Relaxed structures from a DFT study of an adlayer of atomic N on Si-terminated C54-TiSi2(111)

They can include metastable forms and reference structures, such as a clean host or a free molecule. Learned potentials proposed many of the starting structures, and made any amorphous part.

A slab (NSi48Ti24), relaxed in rev-vdW-DF2 with the first 30 atoms held:
73
Lattice="11.8869 0 0 -3.2621 11.4608 0 0 0 22.5" pbc="T T F"
Si 0.07 2.651 6
Si 6.014 2.651 6
Si 2.945 6.471 6
Si 8.889 6.471 6
Si -0.123 10.292 6
Si 5.82 10.292 6
Si 3.042 1.896 6.934
Si 8.986 1.896 6.934
Si -0.026 5.716 6.934
Si 5.917 5.716 6.934
Si 2.849 9.536 6.934
Si 8.792 9.536 6.934
Ti 5.072 0.384 7.256
Ti 11.016 0.384 7.256
Ti 2.004 4.204 7.256
Ti 7.947 4.204 7.256
Ti -1.065 8.024 7.256
Ti 4.879 8.024 7.256
Ti -0.968 3.448 8.19
Ti 4.975 3.448 8.19
Ti 1.907 7.269 8.19
Ti 7.85 7.269 8.19
Ti -1.162 11.089 8.19
Ti 4.782 11.089 8.19
Si 1.062 1.936 8.512
Si 7.005 1.936 8.512
Si 3.937 5.757 8.512
Si 9.88 5.757 8.512
Si 0.868 9.577 8.512
Si 6.812 9.577 8.512
Si 3.787 8.865 9.428
Si 4.004 1.204 9.462
Si 9.932 1.203 9.456
Si 0.94 5.018 9.452
Si 6.883 5.032 9.464
Si -2.112 8.846 9.453
Si 2.919 3.438 9.729
Si 8.859 3.455 9.73
Si -0.142 7.255 9.731
Si 5.783 7.272 9.708
Si 2.732 11.097 9.733
Si 8.679 11.089 9.745
Si -0.053 2.67 10.538
Si 5.879 2.731 10.534
Si 2.812 6.507 10.524
Si -0.237 10.332 10.54
Si 8.78 6.528 10.572
Si 5.69 10.396 10.641
Ti 1.996 1.169 11.133
Ti 7.892 1.217 11.06
Ti -1.065 4.971 11.097
Ti 4.867 5.034 11.14
Ti 1.813 8.83 11.129
Ti 7.743 8.816 11.124
Ti 4.989 0.43 11.911
Ti 10.854 0.396 11.91
Ti 1.86 4.242 11.898
Ti 7.844 4.29 11.927
Ti -1.199 8.088 11.89
Ti 4.705 8.068 11.872
Si 3.843 2.734 12.242
Si 9.746 2.69 12.238
Si 0.719 6.543 12.268
Si 6.756 6.556 12.307
Si -2.331 10.375 12.31
Si 3.8 10.399 12.263
Si 0.196 2.58 12.897
Si 6.192 2.601 12.886
Si 9.231 6.294 12.915
Si 3.049 6.406 12.884
N 6.546 8.204 12.867
Si 0.024 10.252 12.892
Si 6.212 9.915 13.126

A slab (NSi48Ti24), relaxed in rev-vdW-DF2 with the first 30 atoms held:
73
Lattice="11.8869 0 0 -3.2621 11.4608 0 0 0 22.5" pbc="T T F"
Si 0.07 2.651 6
Si 6.014 2.651 6
Si 2.945 6.471 6
Si 8.889 6.471 6
Si -0.123 10.292 6
Si 5.82 10.292 6
Si 3.042 1.896 6.934
Si 8.986 1.896 6.934
Si -0.026 5.716 6.934
Si 5.917 5.716 6.934
Si 2.849 9.536 6.934
Si 8.792 9.536 6.934
Ti 5.072 0.384 7.256
Ti 11.016 0.384 7.256
Ti 2.004 4.204 7.256
Ti 7.947 4.204 7.256
Ti -1.065 8.024 7.256
Ti 4.879 8.024 7.256
Ti -0.968 3.448 8.19
Ti 4.975 3.448 8.19
Ti 1.907 7.269 8.19
Ti 7.85 7.269 8.19
Ti -1.162 11.089 8.19
Ti 4.782 11.089 8.19
Si 1.062 1.936 8.512
Si 7.005 1.936 8.512
Si 3.937 5.757 8.512
Si 9.88 5.757 8.512
Si 0.868 9.577 8.512
Si 6.812 9.577 8.512
Si 4 1.207 9.459
Si 9.941 1.212 9.462
Si 0.935 5.025 9.451
Si 6.862 5.04 9.451
Si -2.144 8.836 9.459
Si 3.802 8.849 9.457
Si 2.922 3.449 9.727
Si 8.858 3.453 9.743
Si -0.158 7.261 9.717
Si 5.798 7.279 9.727
Si 2.731 11.089 9.731
Si 8.67 11.082 9.737
Si -0.035 2.694 10.54
Si 5.894 2.703 10.523
Si 2.824 6.527 10.537
Si -0.246 10.334 10.535
Si 5.697 10.345 10.54
Si 8.754 6.524 10.584
Ti 1.995 1.167 11.128
Ti 7.94 1.175 11.141
Ti -1.055 4.996 11.096
Ti 4.852 4.998 11.092
Ti 1.793 8.82 11.121
Ti 7.729 8.815 11.114
Ti 4.919 0.428 11.899
Ti 10.879 0.443 11.903
Ti 1.868 4.262 11.892
Ti -1.184 8.074 11.895
Ti 4.742 8.078 11.885
Ti 7.81 4.31 11.995
Si 9.775 2.754 12.224
Si 0.769 6.557 12.241
Si 3.81 2.743 12.253
Si -2.339 10.359 12.263
Si 3.625 10.377 12.251
Si 6.635 6.581 12.4
Si 0.214 2.596 12.903
Si 6.139 2.557 12.868
Si 3.108 6.399 12.894
Si 0 10.232 12.894
Si 5.967 10.233 12.898
Si 9.254 6.449 13.029
N 7.756 5.676 13.452

A slab (NSi48Ti24), relaxed in rev-vdW-DF2 with the first 30 atoms held:
73
Lattice="11.8869 0 0 -3.2621 11.4608 0 0 0 22.5" pbc="T T F"
Si 0.07 2.651 6
Si 6.014 2.651 6
Si 2.945 6.471 6
Si 8.889 6.471 6
Si -0.123 10.292 6
Si 5.82 10.292 6
Si 3.042 1.896 6.934
Si 8.986 1.896 6.934
Si -0.026 5.716 6.934
Si 5.917 5.716 6.934
Si 2.849 9.536 6.934
Si 8.792 9.536 6.934
Ti 5.072 0.384 7.256
Ti 11.016 0.384 7.256
Ti 2.004 4.204 7.256
Ti 7.947 4.204 7.256
Ti -1.065 8.024 7.256
Ti 4.879 8.024 7.256
Ti -0.968 3.448 8.19
Ti 4.975 3.448 8.19
Ti 1.907 7.269 8.19
Ti 7.85 7.269 8.19
Ti -1.162 11.089 8.19
Ti 4.782 11.089 8.19
Si 1.062 1.936 8.512
Si 7.005 1.936 8.512
Si 3.937 5.757 8.512
Si 9.88 5.757 8.512
Si 0.868 9.577 8.512
Si 6.812 9.577 8.512
Si 0.912 5.062 9.435
Si 4.024 1.214 9.464
Si 9.939 1.201 9.453
Si 6.86 5.029 9.464
Si 3.799 8.844 9.455
Si -2.147 8.854 9.451
Si 2.898 3.432 9.704
Si 8.867 3.465 9.719
Si -0.154 7.294 9.736
Si 5.801 7.289 9.731
Si 2.742 11.084 9.73
Si 8.667 11.102 9.73
Si 5.946 2.714 10.522
Si 2.831 6.525 10.515
Si 8.754 6.53 10.534
Si -0.241 10.334 10.54
Si 5.693 10.332 10.547
Si -0.073 2.728 10.62
Ti 2.002 1.203 11.109
Ti 7.928 1.167 11.13
Ti -1.087 5.037 11.114
Ti 1.795 8.823 11.139
Ti 7.747 8.836 11.13
Ti 4.835 4.98 11.167
Ti 4.974 0.442 11.88
Ti 10.863 0.43 11.911
Ti 1.861 4.293 11.858
Ti 7.814 4.271 11.891
Ti -1.223 8.106 11.894
Ti 4.741 8.084 11.894
Si 9.798 2.777 12.164
Si 3.794 2.688 12.307
Si 0.694 6.568 12.293
Si 6.677 6.57 12.256
Si -2.321 10.404 12.28
Si 3.627 10.367 12.273
N 2.122 2.558 12.924
Si 6.153 2.609 12.896
Si 9.011 6.446 12.892
Si 3.024 6.474 12.875
Si 5.959 10.233 12.913
Si 0.008 10.298 12.899
Si 0.413 2.236 13.019

A slab (N3Si48Ti24), relaxed in rev-vdW-DF2 with the first 30 atoms held:
75
Lattice="11.8869 0 0 -3.2621 11.4608 0 0 0 22.5" pbc="T T F"
Si 0.07 2.651 6
Si 6.014 2.651 6
Si 2.945 6.471 6
Si 8.889 6.471 6
Si -0.123 10.292 6
Si 5.82 10.292 6
Si 3.042 1.896 6.934
Si 8.986 1.896 6.934
Si -0.026 5.716 6.934
Si 5.917 5.716 6.934
Si 2.849 9.536 6.934
Si 8.792 9.536 6.934
Ti 5.072 0.384 7.256
Ti 11.016 0.384 7.256
Ti 2.004 4.204 7.256
Ti 7.947 4.204 7.256
Ti -1.065 8.024 7.256
Ti 4.879 8.024 7.256
Ti -0.968 3.448 8.19
Ti 4.975 3.448 8.19
Ti 1.907 7.269 8.19
Ti 7.85 7.269 8.19
Ti -1.162 11.089 8.19
Ti 4.782 11.089 8.19
Si 1.062 1.936 8.512
Si 7.005 1.936 8.512
Si 3.937 5.757 8.512
Si 9.88 5.757 8.512
Si 0.868 9.577 8.512
Si 6.812 9.577 8.512
Si 3.997 1.206 9.428
Si 6.864 5.04 9.433
Si -2.117 8.823 9.449
Si 3.802 8.86 9.439
Si 9.975 1.195 9.458
Si 0.965 5.006 9.455
Si 2.935 3.43 9.729
Si 8.863 3.441 9.72
Si -0.133 7.243 9.741
Si 5.789 7.272 9.708
Si 2.723 11.086 9.709
Si 8.685 11.073 9.742
Si 2.8 6.518 10.52
Si -0.257 10.29 10.529
Si -0.042 2.677 10.576
Si 5.855 2.751 10.621
Si 8.759 6.535 10.662
Si 5.692 10.408 10.669
Ti 7.712 8.814 11.039
Ti 2.02 1.15 11.094
Ti 7.903 1.234 11.081
Ti -1.071 4.956 11.117
Ti 4.851 5.071 11.081
Ti 1.819 8.839 11.142
Ti 4.935 0.399 11.871
Ti 10.922 0.412 11.932
Ti 1.926 4.22 11.905
Ti 7.774 4.203 11.889
Ti -1.206 8.013 11.899
Ti 4.761 8.082 11.886
Si 4.006 2.736 12.259
Si 9.821 2.679 12.322
Si 0.738 6.508 12.298
Si 6.843 6.502 12.327
Si -2.348 10.289 12.282
Si 3.805 10.359 12.332
N 6.651 8.166 12.841
N 6.803 0.542 12.861
Si 0.432 2.429 12.908
N 9.641 4.334 12.876
Si 3.089 6.425 12.866
Si 0.003 10.203 12.883
Si 6.414 2.24 13.135
Si 6.384 9.875 13.14
Si 9.369 6.039 13.157

A slab (N3Si48Ti24), relaxed in rev-vdW-DF2 with the first 30 atoms held:
75
Lattice="11.8869 0 0 -3.2621 11.4608 0 0 0 22.5" pbc="T T F"
Si 0.07 2.651 6
Si 6.014 2.651 6
Si 2.945 6.471 6
Si 8.889 6.471 6
Si -0.123 10.292 6
Si 5.82 10.292 6
Si 3.042 1.896 6.934
Si 8.986 1.896 6.934
Si -0.026 5.716 6.934
Si 5.917 5.716 6.934
Si 2.849 9.536 6.934
Si 8.792 9.536 6.934
Ti 5.072 0.384 7.256
Ti 11.016 0.384 7.256
Ti 2.004 4.204 7.256
Ti 7.947 4.204 7.256
Ti -1.065 8.024 7.256
Ti 4.879 8.024 7.256
Ti -0.968 3.448 8.19
Ti 4.975 3.448 8.19
Ti 1.907 7.269 8.19
Ti 7.85 7.269 8.19
Ti -1.162 11.089 8.19
Ti 4.782 11.089 8.19
Si 1.062 1.936 8.512
Si 7.005 1.936 8.512
Si 3.937 5.757 8.512
Si 9.88 5.757 8.512
Si 0.868 9.577 8.512
Si 6.812 9.577 8.512
Si 6.879 5.033 9.43
Si -2.134 8.858 9.419
Si 3.826 8.853 9.435
Si 4.004 1.184 9.453
Si 9.95 1.197 9.466
Si 0.967 5.009 9.455
Si 2.922 3.423 9.725
Si 8.86 3.432 9.709
Si -0.144 7.253 9.712
Si 5.8 7.259 9.706
Si 2.744 11.081 9.742
Si 8.676 11.093 9.732
Si 5.858 2.675 10.514
Si -0.074 2.71 10.576
Si 2.821 6.497 10.564
Si 8.742 6.534 10.636
Si -0.238 10.364 10.649
Si 5.697 10.411 10.664
Ti 1.96 1.168 11.02
Ti 7.903 1.231 11.089
Ti -1.073 5.01 11.126
Ti 4.899 5.001 11.119
Ti 1.814 8.805 11.132
Ti 7.721 8.839 11.053
Ti 4.971 0.354 11.916
Ti 10.955 0.394 11.945
Ti 1.908 4.246 11.921
Ti 7.801 4.245 11.87
Ti -1.227 7.995 11.869
Ti 4.767 8.046 11.868
Si 3.8 2.63 12.232
Si -2.157 10.319 12.249
Si 9.831 2.68 12.313
Si 0.826 6.51 12.335
Si 6.863 6.515 12.33
Si 3.817 10.369 12.29
N 6.645 8.166 12.843
Si 0.452 2.426 12.9
Si 6.139 2.583 12.865
N 9.641 4.331 12.884
Si 3.3 6.254 12.9
N 0.612 8.159 12.876
Si 0.277 9.866 13.137
Si 6.3 9.876 13.122
Si 9.355 6.027 13.192

A slab (N6Si48Ti24), relaxed in rev-vdW-DF2 with the first 30 atoms held:
78
Lattice="11.8869 0 0 -3.2621 11.4608 0 0 0 22.5" pbc="T T F"
Si 0.07 2.651 6
Si 6.014 2.651 6
Si 2.945 6.471 6
Si 8.889 6.471 6
Si -0.123 10.292 6
Si 5.82 10.292 6
Si 3.042 1.896 6.934
Si 8.986 1.896 6.934
Si -0.026 5.716 6.934
Si 5.917 5.716 6.934
Si 2.849 9.536 6.934
Si 8.792 9.536 6.934
Ti 5.072 0.384 7.256
Ti 11.016 0.384 7.256
Ti 2.004 4.204 7.256
Ti 7.947 4.204 7.256
Ti -1.065 8.024 7.256
Ti 4.879 8.024 7.256
Ti -0.968 3.448 8.19
Ti 4.975 3.448 8.19
Ti 1.907 7.269 8.19
Ti 7.85 7.269 8.19
Ti -1.162 11.089 8.19
Ti 4.782 11.089 8.19
Si 1.062 1.936 8.512
Si 7.005 1.936 8.512
Si 3.937 5.757 8.512
Si 9.88 5.757 8.512
Si 0.868 9.577 8.512
Si 6.812 9.577 8.512
Si 4.028 1.201 9.435
Si 9.972 1.202 9.435
Si 0.96 5.021 9.435
Si 6.903 5.022 9.435
Si -2.109 8.842 9.435
Si 3.834 8.842 9.435
Si 2.933 3.424 9.717
Si 8.876 3.424 9.716
Si -0.135 7.244 9.717
Si 5.808 7.244 9.716
Si 2.739 11.064 9.716
Si 8.683 11.064 9.717
Si -0.086 2.707 10.652
Si 5.858 2.708 10.652
Si 2.788 6.527 10.652
Si 8.732 6.527 10.652
Si -0.28 10.347 10.652
Si 5.664 10.348 10.652
Ti 1.985 1.2 11.076
Ti 7.928 1.2 11.076
Ti -1.084 5.02 11.076
Ti 4.86 5.02 11.076
Ti 1.791 8.84 11.076
Ti 7.734 8.84 11.076
Ti 4.958 0.351 11.881
Ti 10.901 0.351 11.88
Ti 1.889 4.172 11.88
Ti 7.833 4.172 11.88
Ti -1.179 7.992 11.88
Ti 4.765 7.992 11.88
Si 3.98 2.64 12.335
Si 9.924 2.639 12.336
Si 0.911 6.46 12.336
Si 6.855 6.46 12.336
Si -2.157 10.281 12.336
Si 3.786 10.28 12.335
N 0.897 0.477 12.861
N 6.84 0.477 12.86
N 3.772 4.297 12.861
N 9.716 4.297 12.86
N 0.704 8.117 12.861
N 6.647 8.117 12.86
Si 0.586 2.172 13.168
Si 6.529 2.173 13.167
Si 3.461 5.992 13.169
Si 9.404 5.993 13.167
Si 0.392 9.813 13.167
Si 6.335 9.813 13.167

A slab (N6Si48Ti24), relaxed in rev-vdW-DF2 with the first 30 atoms held:
78
Lattice="11.8869 0 0 -3.2621 11.4608 0 0 0 22.5" pbc="T T F"
Si 0.07 2.651 6
Si 6.014 2.651 6
Si 2.945 6.471 6
Si 8.889 6.471 6
Si -0.123 10.292 6
Si 5.82 10.292 6
Si 3.042 1.896 6.934
Si 8.986 1.896 6.934
Si -0.026 5.716 6.934
Si 5.917 5.716 6.934
Si 2.849 9.536 6.934
Si 8.792 9.536 6.934
Ti 5.072 0.384 7.256
Ti 11.016 0.384 7.256
Ti 2.004 4.204 7.256
Ti 7.947 4.204 7.256
Ti -1.065 8.024 7.256
Ti 4.879 8.024 7.256
Ti -0.968 3.448 8.19
Ti 4.975 3.448 8.19
Ti 1.907 7.269 8.19
Ti 7.85 7.269 8.19
Ti -1.162 11.089 8.19
Ti 4.782 11.089 8.19
Si 1.062 1.936 8.512
Si 7.005 1.936 8.512
Si 3.937 5.757 8.512
Si 9.88 5.757 8.512
Si 0.868 9.577 8.512
Si 6.812 9.577 8.512
Si 4.012 1.228 9.432
Si 9.952 1.19 9.421
Si 0.928 5.018 9.401
Si -2.121 8.819 9.438
Si 3.835 8.862 9.426
Si 6.905 5.005 9.458
Si 2.886 3.445 9.743
Si 8.857 3.41 9.714
Si 5.807 7.243 9.711
Si -0.148 7.3 9.666
Si 2.737 11.088 9.705
Si 8.688 11.06 9.709
Si -0.069 2.693 10.644
Si 8.762 6.494 10.612
Si 2.806 6.572 10.618
Si -0.257 10.374 10.636
Si 5.869 2.734 10.671
Si 5.68 10.331 10.654
Ti 7.921 1.167 11.041
Ti -1.1 4.955 11.007
Ti 1.958 1.181 11.065
Ti 4.829 5.034 11.075
Ti 7.752 8.809 11.105
Ti 1.819 8.911 11.072
Ti 10.913 0.301 11.868
Ti 4.969 0.419 11.87
Ti 7.887 4.178 11.93
Ti 1.731 4.362 11.932
Ti 4.763 8.019 11.869
Ti -0.972 7.82 11.989
Si 9.915 2.616 12.262
Si 3.941 2.654 12.328
N 0.126 5.807 12.263
Si 6.749 6.449 12.307
Si -2.107 10.264 12.323
Si 3.79 10.309 12.325
Si 1.486 6.817 12.638
N 6.865 0.508 12.842
N 3.672 4.288 12.846
N 0.879 0.465 12.863
N 6.62 8.103 12.887
Si 9.213 6.151 12.962
N 0.814 8.333 13.026
Si 6.569 2.211 13.136
Si 0.395 10.005 13.13
Si 0.501 2.154 13.17
Si 6.317 9.797 13.191
Si 3.661 5.98 13.289

A slab (N6Si48Ti24), relaxed in rev-vdW-DF2 with the first 30 atoms held:
78
Lattice="11.8869 0 0 -3.2621 11.4608 0 0 0 22.5" pbc="T T F"
Si 0.07 2.651 6
Si 6.014 2.651 6
Si 2.945 6.471 6
Si 8.889 6.471 6
Si -0.123 10.292 6
Si 5.82 10.292 6
Si 3.042 1.896 6.934
Si 8.986 1.896 6.934
Si -0.026 5.716 6.934
Si 5.917 5.716 6.934
Si 2.849 9.536 6.934
Si 8.792 9.536 6.934
Ti 5.072 0.384 7.256
Ti 11.016 0.384 7.256
Ti 2.004 4.204 7.256
Ti 7.947 4.204 7.256
Ti -1.065 8.024 7.256
Ti 4.879 8.024 7.256
Ti -0.968 3.448 8.19
Ti 4.975 3.448 8.19
Ti 1.907 7.269 8.19
Ti 7.85 7.269 8.19
Ti -1.162 11.089 8.19
Ti 4.782 11.089 8.19
Si 1.062 1.936 8.512
Si 7.005 1.936 8.512
Si 3.937 5.757 8.512
Si 9.88 5.757 8.512
Si 0.868 9.577 8.512
Si 6.812 9.577 8.512
Si 3.999 1.208 9.415
Si 9.94 1.204 9.387
Si 6.867 5.007 9.434
Si 3.837 8.833 9.435
Si -2.135 8.869 9.419
Si 0.983 5.025 9.451
Si 2.941 3.443 9.73
Si 8.864 3.497 9.677
Si 5.812 7.24 9.711
Si -0.146 7.254 9.702
Si 2.713 11.047 9.684
Si 8.633 11.095 9.739
Si -0.002 2.793 10.646
Si 2.809 6.513 10.571
Si 8.742 6.548 10.624
Si -0.3 10.327 10.633
Si 5.9 2.713 10.675
Si 5.672 10.347 10.661
Ti 1.959 1.182 11.035
Ti 7.889 1.149 11.084
Ti 4.863 5.001 11.062
Ti -1.065 5.086 11.067
Ti 1.807 8.827 11.118
Ti 7.715 8.828 11.052
Ti 4.916 0.296 11.855
Ti 10.752 0.562 11.927
Ti 1.998 4.214 11.942
Ti 4.806 8.031 11.873
Ti -1.205 8.061 11.855
Ti 8.044 3.952 12.007
N 9.202 2.018 12.236
Si 3.974 2.611 12.25
Si 6.888 6.429 12.313
Si 0.842 6.497 12.317
Si -2.207 10.31 12.319
Si 3.784 10.274 12.359
Si 10.547 3.025 12.652
N 0.831 0.492 12.842
N 6.745 0.456 12.86
Si 3.335 6.247 12.9
N 0.636 8.148 12.87
N 6.672 8.104 12.852
N 9.834 4.524 13.034
Si 9.379 6.184 13.121
Si 6.355 2.144 13.193
Si 0.856 2.194 13.238
Si 0.326 9.841 13.178
Si 6.376 9.795 13.2

A slab (N9Si48Ti24), relaxed in rev-vdW-DF2 with the first 30 atoms held:
81
Lattice="11.8869 0 0 -3.2621 11.4608 0 0 0 22.5" pbc="T T F"
Si 0.07 2.651 6
Si 6.014 2.651 6
Si 2.945 6.471 6
Si 8.889 6.471 6
Si -0.123 10.292 6
Si 5.82 10.292 6
Si 3.042 1.896 6.934
Si 8.986 1.896 6.934
Si -0.026 5.716 6.934
Si 5.917 5.716 6.934
Si 2.849 9.536 6.934
Si 8.792 9.536 6.934
Ti 5.072 0.384 7.256
Ti 11.016 0.384 7.256
Ti 2.004 4.204 7.256
Ti 7.947 4.204 7.256
Ti -1.065 8.024 7.256
Ti 4.879 8.024 7.256
Ti -0.968 3.448 8.19
Ti 4.975 3.448 8.19
Ti 1.907 7.269 8.19
Ti 7.85 7.269 8.19
Ti -1.162 11.089 8.19
Ti 4.782 11.089 8.19
Si 1.062 1.936 8.512
Si 7.005 1.936 8.512
Si 3.937 5.757 8.512
Si 9.88 5.757 8.512
Si 0.868 9.577 8.512
Si 6.812 9.577 8.512
Si 3.988 1.234 9.413
Si 9.951 1.189 9.386
Si 0.963 5.041 9.403
Si 6.879 5.006 9.414
Si -2.142 8.85 9.423
Si 3.831 8.823 9.431
Si 8.84 3.459 9.645
Si -0.154 7.317 9.647
Si 5.81 7.252 9.713
Si 2.716 11.044 9.672
Si 8.642 11.085 9.73
Si 2.892 3.454 9.758
Si -0.002 2.774 10.644
Si -0.3 10.364 10.614
Si 5.89 2.671 10.652
Si 8.771 6.543 10.653
Si 2.815 6.573 10.663
Si 5.676 10.314 10.667
Ti -1.09 5.04 11.028
Ti 4.871 5 11.029
Ti 7.904 1.115 11.062
Ti 1.952 1.196 11.054
Ti 7.72 8.807 11.052
Ti 1.806 8.921 11.079
Ti 4.948 0.375 11.826
Ti 10.771 0.533 11.911
Ti -1.007 7.899 11.931
Ti 4.806 7.933 11.921
Ti 8.03 3.921 11.979
Ti 1.852 4.466 12.08
N 0.11 6.012 12.142
N 9.217 1.97 12.223
Si 3.951 2.574 12.319
Si 6.906 6.389 12.304
Si 3.78 10.241 12.344
Si -2.195 10.267 12.29
Si 10.536 2.99 12.669
N 6.789 0.437 12.838
N 0.799 0.461 12.818
N 3.954 4.219 12.801
Si 1.399 6.95 12.782
N 6.715 8.072 12.834
N 9.76 4.469 13.013
N 0.731 8.465 13.048
Si 0.267 10.108 13.105
Si 6.437 2.109 13.21
Si 9.332 6.132 13.172
Si 6.361 9.75 13.196
Si 0.852 2.13 13.352
Si 3.905 5.834 13.469
N 2.199 5.816 13.726

A slab (N9Si48Ti24), relaxed in rev-vdW-DF2 with the first 30 atoms held:
81
Lattice="11.8869 0 0 -3.2621 11.4608 0 0 0 22.5" pbc="T T F"
Si 0.07 2.651 6
Si 6.014 2.651 6
Si 2.945 6.471 6
Si 8.889 6.471 6
Si -0.123 10.292 6
Si 5.82 10.292 6
Si 3.042 1.896 6.934
Si 8.986 1.896 6.934
Si -0.026 5.716 6.934
Si 5.917 5.716 6.934
Si 2.849 9.536 6.934
Si 8.792 9.536 6.934
Ti 5.072 0.384 7.256
Ti 11.016 0.384 7.256
Ti 2.004 4.204 7.256
Ti 7.947 4.204 7.256
Ti -1.065 8.024 7.256
Ti 4.879 8.024 7.256
Ti -0.968 3.448 8.19
Ti 4.975 3.448 8.19
Ti 1.907 7.269 8.19
Ti 7.85 7.269 8.19
Ti -1.162 11.089 8.19
Ti 4.782 11.089 8.19
Si 1.062 1.936 8.512
Si 7.005 1.936 8.512
Si 3.937 5.757 8.512
Si 9.88 5.757 8.512
Si 0.868 9.577 8.512
Si 6.812 9.577 8.512
Si 3.986 1.21 9.424
Si 9.954 1.206 9.376
Si 0.942 5.027 9.376
Si 6.861 5.03 9.424
Si 3.817 8.847 9.376
Si -2.151 8.851 9.424
Si 8.834 3.468 9.643
Si -0.178 7.288 9.643
Si 2.697 11.108 9.643
Si 2.902 3.452 9.735
Si 5.777 7.272 9.735
Si 8.652 11.092 9.735
Si -0.024 2.75 10.616
Si 2.851 6.57 10.616
Si 5.726 10.39 10.616
Si 5.863 2.711 10.668
Si 8.738 6.531 10.668
Si -0.274 10.351 10.668
Ti 7.925 1.211 11.034
Ti -1.087 5.031 11.034
Ti 1.788 8.851 11.034
Ti 1.957 1.191 11.064
Ti 4.832 5.012 11.064
Ti 7.707 8.832 11.064
Ti 10.8 0.561 11.908
Ti 1.788 4.381 11.908
Ti 4.663 8.202 11.908
Ti 5.15 0.207 11.962
Ti 8.025 4.028 11.962
Ti -0.987 7.848 11.962
N 9.243 2.009 12.206
N 0.231 5.829 12.206
N 3.106 9.65 12.206
Si 3.942 2.588 12.306
Si 6.817 6.408 12.306
Si -2.195 10.229 12.306
Si 10.544 3.017 12.683
Si 1.532 6.837 12.683
Si 4.407 10.657 12.683
N 0.826 0.437 12.822
N 3.701 4.257 12.822
N 6.576 8.077 12.822
N 6.881 0.674 13.021
N 9.756 4.495 13.021
N 0.744 8.315 13.021
Si 6.415 2.331 13.178
Si 9.289 6.152 13.178
Si 0.277 9.972 13.178
Si 0.851 2.113 13.338
Si 3.726 5.933 13.338
Si 6.601 9.754 13.338

A slab (N9Si48Ti24), relaxed in rev-vdW-DF2 with the first 30 atoms held:
81
Lattice="11.8869 0 0 -3.2621 11.4608 0 0 0 22.5" pbc="T T F"
Si 0.07 2.651 6
Si 6.014 2.651 6
Si 2.945 6.471 6
Si 8.889 6.471 6
Si -0.123 10.292 6
Si 5.82 10.292 6
Si 3.042 1.896 6.934
Si 8.986 1.896 6.934
Si -0.026 5.716 6.934
Si 5.917 5.716 6.934
Si 2.849 9.536 6.934
Si 8.792 9.536 6.934
Ti 5.072 0.384 7.256
Ti 11.016 0.384 7.256
Ti 2.004 4.204 7.256
Ti 7.947 4.204 7.256
Ti -1.065 8.024 7.256
Ti 4.879 8.024 7.256
Ti -0.968 3.448 8.19
Ti 4.975 3.448 8.19
Ti 1.907 7.269 8.19
Ti 7.85 7.269 8.19
Ti -1.162 11.089 8.19
Ti 4.782 11.089 8.19
Si 1.062 1.936 8.512
Si 7.005 1.936 8.512
Si 3.937 5.757 8.512
Si 9.88 5.757 8.512
Si 0.868 9.577 8.512
Si 6.812 9.577 8.512
Si 4.021 1.193 9.433
Si 9.952 1.194 9.429
Si 0.955 5.022 9.429
Si 6.899 5.016 9.444
Si 3.817 8.837 9.449
Si -2.112 8.823 9.45
Si 2.942 3.427 9.701
Si 8.879 3.423 9.709
Si -0.145 7.237 9.711
Si 5.799 7.246 9.703
Si 2.72 11.093 9.712
Si 8.663 11.088 9.703
Si -0.069 2.7 10.612
Si 5.886 2.753 10.644
Si 8.738 6.526 10.626
Si -0.301 10.356 10.618
Si 5.632 10.373 10.612
Si 2.828 6.534 10.653
Ti 1.755 8.826 11.04
Ti 7.703 8.845 11.027
Ti 1.991 1.205 11.089
Ti 7.908 1.196 11.09
Ti -1.075 4.992 11.067
Ti 4.846 5.013 11.059
Ti 1.914 4.167 11.845
Ti 4.904 0.323 11.916
Ti 10.886 0.325 11.91
Ti 7.923 4.214 11.954
Ti -1.111 7.931 12.024
Ti 4.825 8.003 11.977
Si 3.974 2.641 12.301
Si 9.9 2.562 12.324
Si -2.184 10.416 12.338
Si 3.717 10.415 12.34
Si 0.985 6.413 12.353
Si 6.824 6.533 12.438
N 9.905 4.219 12.83
N 3.805 4.294 12.849
N 0.892 8.082 12.841
N 6.852 8.224 12.805
N 0.854 0.6 12.857
N 6.758 0.599 12.852
Si 0.533 2.277 13.127
Si 6.452 2.271 13.167
Si 3.496 5.955 13.251
Si 6.371 9.827 13.309
Si 9.521 5.813 13.436
N -1.295 9.393 13.39
N 4.642 9.436 13.398
Si 0.456 9.709 13.354
N 7.77 5.561 13.476
